Relaxed structures: amorphous Sn44In21Al20Ga15 oxide

A learned potential made each cell by melting and quenching, and DFT then relaxed it at 0 K.

A cell of the glass, with its volume free (Al7Ga5In8O62Sn16), relaxed in r2SCAN+rVV10:
98
Lattice="10.6743 0 0 0 10.6743 0 0 0 10.6743" pbc="T T T"
O 7.133 1.84 0.162
O 5.125 7.481 0.2
Ga 9.491 7.419 0.436
Ga 9.106 1.59 0.486
Al 1.459 0.057 0.597
O 4.555 2.837 0.626
O 5.777 5.152 0.624
In 3.589 4.808 0.775
O 2.156 9.115 0.826
O 8.032 6.452 1.079
O 2.709 1.136 1.248
O 0.046 0.723 1.339
Sn 6.344 3.264 1.376
O 2.249 6.54 1.446
O 4.937 10.151 1.432
O 10.014 8.652 1.624
Ga 6.791 10.401 1.578
O 8.239 3.6 1.718
O 10.374 5.596 1.845
Sn 6.204 7.071 1.786
O 8.351 0.573 2.059
O 2.82 4.052 2.547
O 7.044 8.785 2.533
Sn 4.051 0.824 2.699
Sn 8.669 5.264 2.778
In 2.772 8.196 2.762
Sn 9.924 10.227 2.834
O 5.925 1.561 2.882
Sn 1.297 5.233 2.869
O 4.554 7.015 2.941
O 5.825 4.117 3.216
O 7.109 6.502 3.56
O 0.865 9.199 3.773
O 3.245 9.988 3.755
O 1.701 6.722 4.198
Al 7.434 8.275 4.243
O 0.07 0.902 4.293
O 8.543 3.935 4.28
O 3.04 1.677 4.419
O 0.848 3.888 4.352
Sn 6.79 2.842 4.45
O 9.49 6.355 4.473
O 9.042 9.136 4.501
In 5.31 5.765 4.565
Ga 1.7 0.064 4.71
Ga 2.591 3.471 4.845
O 8.164 1.586 5.108
Sn 0.07 7.821 5.083
O 6.433 9.616 5.061
O 3.485 5.029 5.174
In 10.022 2.716 5.263
Al 2.724 6.612 5.812
O 4.399 7.285 5.815
O 5.394 2.435 5.853
O 6.661 4.641 5.901
O 7.242 7.458 5.934
In 8.133 10.509 6.044
O 1.851 8.24 6.113
Sn 8.409 5.838 6.318
In 3.736 1.329 6.613
Sn 5.584 8.668 6.618
O 1.7 0.18 6.677
O 2.49 3.057 6.738
O 9.675 4.338 6.728
O 9.956 7.164 6.856
O 4.043 9.948 6.904
Al 5.816 3.593 7.188
O 9.983 1.914 7.32
O 1.968 5.965 7.254
Al 2.407 9.262 7.472
O 9.378 9.691 7.488
O 6.915 10.38 7.807
O 7.21 2.823 7.996
O 4.956 4.933 7.964
Sn 2.946 4.56 8.129
Sn 0.106 0.379 8.251
O 4.571 2.428 8.299
Sn 9.031 3.536 8.429
O 7.935 5.438 8.39
Al 10.187 7.974 8.391
O 5.889 8.043 8.481
O 0.878 9.127 8.527
O 3.235 8.572 8.986
In 6.291 1.289 9.053
Al 8.123 9.72 9.065
In 6.101 6.098 9.3
O 4.451 0.339 9.519
O 8.768 8.138 9.465
O 1.605 0.746 9.61
O 9.241 0.333 9.667
O 3.271 5.944 9.722
O 2.366 3.575 9.788
O 0.207 6.951 9.827
Sn 3.304 1.877 10.047
Sn 4.937 9.196 9.994
O 9.784 3.013 10.121
Sn 2.074 7.469 10.25
O 6.866 9.864 10.383

A cell of the glass, with its volume free (Al7Ga6In7O62Sn16), relaxed in r2SCAN+rVV10:
98
Lattice="10.527 0 0 0 10.527 0 0 0 10.527" pbc="T T T"
O 9.36 3.744 0.12
O 6.869 2.865 0.178
O 8.488 8.4 0.497
O 8.869 0.754 0.594
O 7.687 5.736 0.555
O 3.884 8.351 0.562
In 10.256 9.621 0.621
Sn 3.131 4.405 0.747
In 0.002 2.231 0.929
O 3.989 2.331 0.858
Sn 6.091 6.524 1.412
O 1.368 0.483 1.46
O 4.979 4.858 1.495
Sn 7.401 9.833 1.58
O 0.897 8.385 1.782
In 5.927 2.94 2.029
O 2.361 5.976 2.002
Sn 0.341 6.484 2.007
Al 2.811 1.409 2.123
O 5.952 8.473 2.149
Al 4.237 9.014 2.111
O 2.195 3.119 2.343
O 4.155 0.198 2.398
O 10.219 4.659 2.546
O 9.008 9.796 2.724
O 6.633 0.822 2.898
O 10.183 2.051 3.118
Ga 1.483 9.636 3.111
O 7.603 3.399 3.234
O 3.037 8.45 3.233
O 6.896 6.181 3.252
O 9.484 6.911 3.476
O 4.727 2.587 3.812
Sn 0.868 3.519 3.806
Sn 8.56 5.045 3.821
Ga 2.95 6.68 3.75
O 2.126 0.701 3.864
Ga 5.04 0.701 3.995
In 8.375 1.542 4.057
O 4.472 5.691 4.269
Ga 9.087 8.759 4.263
O 1.759 5.336 4.456
O 0.426 8.932 4.465
O 5.229 8.455 4.811
Sn 3.945 3.966 5.132
Sn 6.187 6.727 5.103
O 8.136 10.308 5.142
O 2.249 2.94 5.216
O 9.989 4.091 5.204
O 7.94 7.864 5.541
O 4.275 0.303 5.617
O 2.54 7.472 5.65
O 7.655 5.32 5.688
Sn 2.334 1.02 5.871
O 7.933 2.443 6.007
Al 1.764 5.897 6.142
Al 0.911 8.448 6.094
O 0.311 1.383 6.404
Sn 4.141 8.722 6.474
O 5.202 3.811 6.584
O 0.378 6.756 6.681
O 2.077 9.719 6.702
Sn 9.688 2.924 6.881
O 3.008 4.97 6.863
O 5.258 6.734 6.889
O 9.969 9.121 6.851
In 8.886 6.516 7
Sn 7.875 9.493 6.975
Ga 6.742 3.198 7.3
O 5.841 9.46 7.566
O 2.76 1.83 7.708
O 0.521 4.047 7.952
In 0.335 0.002 8.126
Sn 4.537 5.319 8.18
O 8.634 0.319 8.266
O 6.04 1.712 8.313
O 8.02 7.94 8.251
O 3.613 8.082 8.336
O 8.331 3.062 8.449
Al 1.744 2.932 8.749
O 6.363 4.635 8.701
O 8.865 5.674 8.942
Sn 4.289 1.748 9.246
O 3.59 3.598 9.169
O 0.608 1.648 9.367
Sn 5.085 9.004 9.462
O 0.788 9.064 9.497
Sn 7.62 1.346 9.603
O 3.756 10.483 9.576
Ga 10.464 4.858 9.672
O 3.412 5.913 9.825
Al 7.977 7.148 9.827
Al 7.775 4.305 9.905
O 6.14 7.368 10.044
In 2.226 7.683 9.99
O 1.427 3.785 10.399
O 6.399 10.385 10.445
O 0.465 6.428 10.522

A cell of the glass, with its volume free (Al7Ga5In8O62Sn16), relaxed in r2SCAN+rVV10:
98
Lattice="10.5655 0 0 0 10.5655 0 0 0 10.5655" pbc="T T T"
Ga 9.137 3.736 0.119
O 5.634 2.466 0.32
O 8.651 9.136 0.282
O 2.416 2.909 0.377
Al 3.745 9.747 0.438
O 1.87 10.32 0.51
In 9.314 7.024 0.586
O 0.567 7.998 0.599
O 5.512 9.274 0.57
O 7.488 4.331 0.841
Ga 1.535 4.582 0.872
Sn 8.79 0.41 1.07
O 8.703 2.353 1.338
O 10.402 4.336 1.333
Sn 4.007 2.353 1.529
O 3.029 8.373 1.591
Al 7.006 2.776 1.833
O 5.852 6.303 1.79
O 4.145 0.386 1.987
O 2.788 5.183 2.014
O 7.033 0.851 2.224
Sn 3.996 6.756 2.295
Sn 1.291 9.454 2.261
O 8.661 6.326 2.434
O 10.067 10.473 2.542
O 5.414 3.364 2.557
Sn 5.817 9.912 2.702
Al 7.105 6.956 2.969
O 7.451 8.7 2.959
O 2.846 2.776 3.18
O 0.333 8.099 3.244
In 9.51 4.574 3.255
O 4.883 8.191 3.435
O 7.659 3.485 3.547
Al 2.444 4.479 3.732
O 0.851 5.338 3.663
O 2.279 10.222 3.867
O 4.024 5.489 4.071
In 9.189 9.216 4.127
Sn 5.822 4.323 4.304
O 6.712 6.123 4.493
Al 0.6 6.879 4.452
O 10.319 3.169 4.619
In 3.574 1.443 4.652
O 5.11 10.49 4.746
In 3.422 8.775 4.863
O 7.967 0.351 4.977
O 2.191 7.05 5.142
O 9.58 7.133 5.148
In 8.578 2.265 5.21
O 5.261 2.697 5.34
O 2.451 4.201 5.521
O 7.101 8.556 5.807
O 10.401 9.6 5.861
O 2.019 1.506 5.988
Al 3.338 5.849 5.972
O 7.665 3.879 6.255
O 4.371 7.474 6.31
Sn 6.564 10.411 6.31
Sn 0.89 3.152 6.35
O 5.134 5.105 6.405
Sn 6.294 6.854 6.504
Ga 1.267 10.478 6.518
O 2.857 9.523 6.715
O 9.997 1.755 6.827
In 9.323 8.144 6.947
Ga 5.945 3.437 7.062
O 10.529 4.816 7.156
O 8.049 6.546 7.397
O 6.834 1.637 7.46
O 2.562 5.704 7.612
Sn 8.591 4.702 7.895
Ga 4.138 8.695 7.861
O 5.27 10.259 7.894
O 8.19 9.616 7.999
O 4.525 2.883 8.203
O 0.424 7.553 8.211
O 1.731 2.913 8.379
Al 0.744 5.805 8.438
O 5.752 7.779 8.417
O 1.042 10.446 8.427
In 8.927 1.041 8.466
O 6.663 4.55 8.61
Sn 3.239 4.304 8.874
O 8.938 3.07 9.006
Sn 5.525 1.359 9.177
O 9.681 5.533 9.545
O 3.257 8.642 9.505
Sn 1.285 8.773 9.528
Sn 1.634 1.374 9.725
Sn 6.969 8.932 9.658
O 1.714 5.34 9.835
O 7.259 0.514 9.907
O 3.717 0.759 9.918
O 10.226 1.063 10.21
O 4.321 5.217 10.267
O 7.422 7.026 10.254
Sn 6.244 5.447 10.378

A cell of the glass, with its volume free (Al8Ga6In8O65Sn16), relaxed in r2SCAN+rVV10:
103
Lattice="10.7775 0 0 0 10.7775 0 0 0 10.7775" pbc="T T T"
O 5.721 3.738 0.036
O 1.033 0.335 0.205
O 3.85 0.96 0.34
Sn 7.429 2.583 0.351
O 9.38 2.163 0.858
Sn 4.96 10.159 0.89
O 6.441 0.938 1.034
O 9.008 9.433 0.959
Al 3.486 2.409 1.299
O 6.551 8.927 1.286
Ga 10.484 8.318 1.382
O 10.533 6.429 1.451
O 4.109 8.447 1.717
O 5.916 5.894 1.851
Ga 1.18 0.084 2.016
O 2.963 5.845 1.964
O 1.338 9 2.001
O 7.313 3.04 2.349
O 2.278 1.586 2.352
Al 5.551 7.563 2.395
Al 7.93 9.249 2.423
Ga 10.009 2.41 2.63
O 4.483 3.042 2.593
Ga 2.596 7.642 2.736
O 4.782 0.025 2.868
O 0.489 3.824 2.902
Al 10.752 5.536 2.944
O 10.57 0.697 3.051
Sn 6.316 1.386 3.066
O 9.422 8.507 3.222
Sn 4.505 4.941 3.251
O 7.778 10.772 3.307
O 8.955 5.487 3.424
O 6.912 8.021 3.402
O 1.069 6.761 3.675
Ga 7.852 4.019 3.84
O 4.469 6.889 3.83
In 2.049 2.642 4.107
O 9.156 2.797 4.265
O 2.879 8.792 4.305
Al 4.083 10.102 4.313
O 6.256 4.722 4.42
Sn 8.345 7.189 4.407
In 9.365 10.525 4.671
O 3.172 4.21 4.778
O 6.221 1.905 4.899
O 3.386 0.677 5.237
O 0.417 9.642 5.152
O 5.29 9.295 5.321
Sn 0.816 7.738 5.447
O 0.916 1.796 5.563
O 9.902 6.651 5.579
O 8.213 8.905 5.734
Sn 4.004 7.692 5.838
O 2.269 6.601 6.104
O 7.337 6.603 6.147
In 10.086 2.976 6.241
In 1.646 0.019 6.354
O 9.244 0.937 6.388
In 4.979 1.332 6.429
Al 2.81 4.927 6.45
O 4.489 5.782 6.396
Sn 6.266 4.898 6.474
O 8.055 3.838 6.626
Al 6.621 9.126 6.667
O 1.033 4.213 6.872
O 5.263 3.256 7.08
O 2.683 9 7.05
O 6.46 0.053 7.199
Sn 8.964 7.311 7.297
O 0.05 8.067 7.412
O 5.308 8.074 7.434
Sn 7.993 1.103 7.886
O 3.136 4.374 8.224
O 7.765 8.615 8.202
O 3.966 1.469 8.393
O 9.308 5.679 8.355
O 1.012 10.622 8.384
O 9.441 2.623 8.452
Ga 8.206 4.13 8.53
Al 1.428 3.918 8.587
O 6.466 5.035 8.588
Sn 1.329 8.627 8.83
Sn 4.736 3.309 9.038
O 1.285 2.275 9.143
O 6.914 2.319 9.106
O 2.6 7.087 9.119
Sn 4.353 8.143 9.133
O 8.628 0.091 9.494
Sn 2.513 0.724 9.573
O 3.033 9.531 9.838
O 5.702 9.543 9.831
In 10.337 1.321 9.942
O 0.912 4.954 9.906
O 4.795 6.543 10.247
O 10.741 8.08 10.199
Sn 7.747 9.088 10.178
In 9.943 6.011 10.309
O 8.273 4.425 10.528
O 7.937 7.082 10.536
O 3.241 3.481 10.695
In 2.787 5.586 10.673
Sn 6.529 5.646 10.672

A cell of the glass, with its volume free (Al8Ga5In7O62Sn16), relaxed in r2SCAN+rVV10:
98
Lattice="10.5978 0 0 0 10.5978 0 0 0 10.5978" pbc="T T T"
O 6.652 0.684 0.107
Sn 0.56 5.148 0.089
O 10.367 7.001 0.188
O 5.884 8.427 0.314
Sn 7.443 4.851 0.37
O 3.783 10.283 0.493
Ga 3.923 4.45 0.565
O 2.417 5.532 0.783
Al 5.495 10.165 0.801
O 1.064 3.258 0.957
O 5.509 5.417 0.976
O 0.46 9.673 0.98
O 9.474 1.378 1.241
O 8.351 8.538 1.301
O 7.392 3.369 1.825
O 3.619 7.494 1.857
In 2.45 9.386 1.91
O 3.936 3.175 1.986
Ga 5.39 7.07 1.963
Al 10.494 0.259 2.137
In 7.579 1.137 2.145
O 8.118 5.91 2.145
Sn 9.744 7.398 2.067
O 0.115 5.534 2.256
O 1.56 0.733 2.54
O 5.817 10.591 2.47
Sn 1.967 2.676 2.711
Sn 2.162 6.324 2.707
O 1.02 7.974 2.877
In 9.178 4.126 3.026
In 5.644 3.677 3.224
O 6.417 8.06 3.189
O 9.301 10.395 3.317
O 2.172 4.517 3.536
O 5.772 5.809 3.488
O 10.555 2.688 3.579
O 3.483 9.356 3.717
O 6.912 2.137 3.946
Al 7.475 6.505 3.87
O 9.098 7.423 3.999
Sn 5.426 9.546 4.189
O 3.057 6.655 4.527
O 7.969 4.813 4.646
O 2.491 2.346 4.727
Sn 8.936 9.178 4.866
O 7.217 10.093 5.016
O 4.709 4.236 5.051
Al 2.93 8.395 5.194
O 5.022 0.684 5.419
Sn 5.093 6.291 5.412
Sn 2.728 4.359 5.486
O 7.049 7.135 5.548
In 0.127 2.217 5.602
O 4.679 8.261 5.695
Sn 6.922 1.381 5.797
O 2.439 10.067 5.854
O 10.157 10.459 5.986
O 8.711 2.544 6.079
Sn 3.29 1.211 6.242
O 0.819 4.312 6.158
Al 7.794 4.119 6.324
O 1.607 7.901 6.421
Al 1.004 9.553 6.671
O 9.054 8.406 6.823
O 3.619 5.704 6.856
O 1.4 1.561 7.088
O 6.44 2.935 7.065
O 3.471 3.18 7.095
O 6.355 5.389 7.068
O 8.962 5.146 7.332
O 7.292 0.354 7.531
Sn 7.791 6.893 7.47
Al 0.097 4.781 7.682
Sn 9.133 10.248 7.941
Sn 4.912 4.387 8.143
In 2.563 7.075 8.215
O 3.693 0.971 8.27
O 3.899 8.812 8.321
O 0.577 9.763 8.356
O 6.798 8.296 8.494
Ga 2.338 2.478 8.618
O 0.867 5.976 8.706
O 9.157 1.449 8.949
O 0.661 3.517 8.88
In 7.028 1.837 9.028
O 4.424 6.175 9.196
Ga 5.172 7.846 9.205
Sn 2.753 10.175 9.361
O 9.019 9.063 9.505
O 3.628 3.608 9.558
O 6.416 3.751 9.56
O 7.745 6.434 9.765
O 1.604 1.217 9.895
O 2.023 8.362 9.956
Ga 0.183 8.67 10.043
Sn 10.431 2.208 10.284
Al 7.694 8.174 10.309
O 9.357 4.106 10.575

A cell of the glass, with its volume free (Al7Ga5In8O62Sn16), relaxed in r2SCAN+rVV10:
98
Lattice="10.6623 0 0 0 10.6623 0 0 0 10.6623" pbc="T T T"
O 0.082 4.013 0.247
O 8.847 2.314 0.41
O 6.528 7.682 0.367
O 4.365 6.343 0.52
O 1.622 7.289 0.554
O 3.637 1.619 0.662
In 0.234 1.887 0.681
O 1 10.456 0.786
Sn 8.903 4.464 0.924
Al 2.96 3.243 1.022
O 9.463 6.466 1.146
O 6.302 2.011 1.29
O 6.961 4.816 1.343
O 3.914 9.159 1.308
Sn 8.256 8.107 1.408
O 2.087 4.919 1.543
O 4.392 4.071 1.667
Al 3.655 5.635 1.913
O 7.372 9.859 1.917
Ga 0.417 7.103 1.96
O 1.73 2.423 2.113
In 7.984 1.168 2.167
O 10.081 8.642 2.313
Al 0.296 10.15 2.349
Sn 5.563 9.026 2.369
O 9.978 0.906 2.502
In 3.276 0.755 2.552
Sn 5.831 3.322 2.783
O 9.507 4.178 2.796
O 6.793 7.503 2.923
O 5.237 0.222 3.172
In 0.859 3.97 3.333
O 3.809 6.426 3.414
O 1.013 6.355 3.547
O 1.675 10.181 3.481
O 4.223 2.44 3.743
O 7.53 2.65 3.661
O 6.295 4.894 4.066
O 4.903 8.686 4.304
O 8.888 6.482 4.406
Sn 5.582 6.764 4.54
Sn 8.293 4.454 4.561
O 2.419 4.327 4.668
Al 2.67 6.079 4.806
O 1.49 1.776 5.093
Ga 10.601 6.785 5.081
O 7.603 9.889 5.066
O 10.265 4.053 5.175
Sn 5.572 10.469 5.157
O 10.35 8.774 5.299
Sn 1.024 10.402 5.41
Sn 3.325 2.699 5.538
Sn 8.324 8.115 5.802
O 3.828 0.686 5.877
O 4.068 6.399 5.865
O 6.473 1.513 6.037
O 1.502 6.639 6.034
O 6.717 7.061 6.113
O 10.112 0.852 6.19
Sn 0.18 2.73 6.524
O 7.732 4.216 6.521
O 4.624 3.761 6.616
In 8.114 0.551 6.737
O 9.589 6.84 6.875
O 2.089 9.547 6.866
O 5.497 9.508 6.948
Ga 6.282 3.148 7.067
O 2.014 3.091 7.261
O 8.213 9.211 7.649
In 4.322 5.806 7.757
In 0.931 7.595 7.79
Sn 3.904 10.292 7.751
O 9.809 3.477 8.044
Ga 8.945 5.535 8.19
O 3.894 1.48 8.552
O 9.004 0.832 8.682
O 6.774 2.291 8.661
Al 2.461 2.436 8.825
O 7.467 6.693 8.818
O 2.568 6.555 8.905
O 4.894 7.626 8.867
O 0.258 9.284 8.881
O 5.317 4.605 9.044
O 10.609 6.109 9.014
Sn 6.693 8.576 9.042
Al 9.289 9.81 8.968
Ga 8.545 2.608 9.186
O 1.178 1.371 9.397
O 2.873 9.553 9.371
O 5.603 10.191 9.485
O 8.178 4.51 9.67
Al 1.364 10.319 9.763
O 2.589 3.745 9.977
In 5.417 1.491 10.131
Sn 1.369 5.407 10.204
Sn 6.297 5.726 10.306
O 8.476 9.082 10.271
Sn 3.525 7.944 10.372
